Relaxed crystal structures

CsCuS2 (Cmcm), relaxed in r2SCAN:
{"group": "Cmcm", "cell": {"a": 7.598, "b": 10.775, "c": 6.632}, "sites": [["Cs", "4c", 0, 0.1945, 0.25], ["Cu", "4c", 0, 0.5075, 0.25], ["S", "8e", 0.3104, 0, 0]]}

RbCuS2 (Cmcm), relaxed in r2SCAN:
{"group": "Cmcm", "cell": {"a": 7.288, "b": 10.227, "c": 6.613}, "sites": [["Rb", "4c", 0, 0.1937, 0.25], ["Cu", "4c", 0, 0.5082, 0.25], ["S", "8e", 0.302, 0, 0]]}

NaCuS2 (C2/m), relaxed in r2SCAN:
{"group": "C2/m", "cell": {"a": 8.509, "b": 3.396, "c": 7.728, "beta": 131.8}, "sites": [["Na", "2d", 0, 0.5, 0.5], ["Cu", "2a", 0, 0, 0], ["S", "4i", 0.6308, 0, 0.2449]]}

LiCuS2 (Pnnm), relaxed in r2SCAN:
{"group": "Pnnm", "cell": {"a": 5.986, "b": 6.624, "c": 3.339}, "sites": [["Li", "2a", 0, 0, 0], ["Cu", "2d", 0, 0.5, 0.5], ["S", "4g", 0.1842, 0.3544, 0]]}

K2CuAuS4 (Amm2), relaxed in r2SCAN:
{"group": "Amm2", "cell": {"a": 6.819, "b": 5.384, "c": 13.281}, "sites": [["Cu", "2a", 0, 0, 0.001], ["Au", "2b", 0.5, 0, 0.9973], ["K", "2a", 0, 0, 0.3213], ["K", "2b", 0.5, 0, 0.6788], ["S", "4c", 0.2389, 0, 0.1129], ["S", "4c", 0.2332, 0, 0.8855]]}

NaCuS2 (Cmcm), relaxed in r2SCAN:
{"group": "Cmcm", "cell": {"a": 4.565, "b": 12.542, "c": 6.539}, "sites": [["Na", "4c", 0, 0.3126, 0.25], ["Cu", "4c", 0, 0.0025, 0.25], ["S", "8f", 0, 0.1166, -0.004]]}

CsCuSiS4 (I4/mcm), relaxed in r2SCAN:
{"group": "I4/mcm", "cell": {"a": 8.609, "c": 11.996}, "sites": [["Cs", "4a", 0, 0, 0.25], ["Si", "4b", 0, 0.5, 0.25], ["Cu", "4d", 0, 0.5, 0], ["S", "16l", 0.129, 0.629, 0.1319]]}

SrCuBS4 (I4/mcm), relaxed in r2SCAN:
{"group": "I4/mcm", "cell": {"a": 7.288, "c": 11.723}, "sites": [["Sr", "4a", 0, 0, 0.25], ["B", "4b", 0, 0.5, 0.25], ["Cu", "4d", 0, 0.5, 0], ["S", "16l", 0.141, 0.641, 0.1421]]}

KCuS2 (Cmcm), relaxed in r2SCANh:
{"group": "Cmcm", "cell": {"a": 5.394, "b": 13.139, "c": 6.585}, "sites": [["K", "4c", 0, 0.3211, 0.25], ["Cu", "4c", 0, 0.002, 0.25], ["S", "8f", 0, 0.1101, -0.0034]]}

KCuS2 (P4/mbm), relaxed in r2SCAN:
{"group": "P4/mbm", "cell": {"a": 7.406, "c": 3.346}, "sites": [["K", "2b", 0, 0, 0.5], ["Cu", "2c", 0, 0.5, 0.5], ["S", "4g", 0.138, 0.638, 0]]}

KCuS2 (C2/c), relaxed in r2SCAN:
{"group": "C2/c", "cell": {"a": 4.112, "b": 10.933, "c": 10.46, "beta": 112.62}, "sites": [["K", "4e", 0, 0.3105, 0.25], ["Cu", "4a", 0, 0, 0], ["S", "8f", 0.7813, 0.0427, 0.1504]]}

SrCuBS4 (P42/mnm), relaxed in r2SCAN:
{"group": "P4_2/mnm", "cell": {"a": 7.958, "c": 10.095}, "sites": [["Sr", "4d", 0, 0.5, 0.25], ["Cu", "2a", 0, 0, 0], ["Cu", "2b", 0, 0, 0.5], ["B", "4f", 0.2507, 0.2507, 0], ["S", "8i", 0.2758, 0.0105, 0], ["S", "8j", 0.3559, 0.3559, 0.1482]]}

SrCuBS4 (I-4), relaxed in r2SCAN:
{"group": "I-4", "cell": {"a": 6.248, "c": 7.161}, "sites": [["B", "2a", 0, 0, 0], ["Sr", "2b", 0, 0, 0.5], ["Cu", "2c", 0, 0.5, 0.25], ["S", "8g", 0.1658, 0.1998, 0.1458]]}
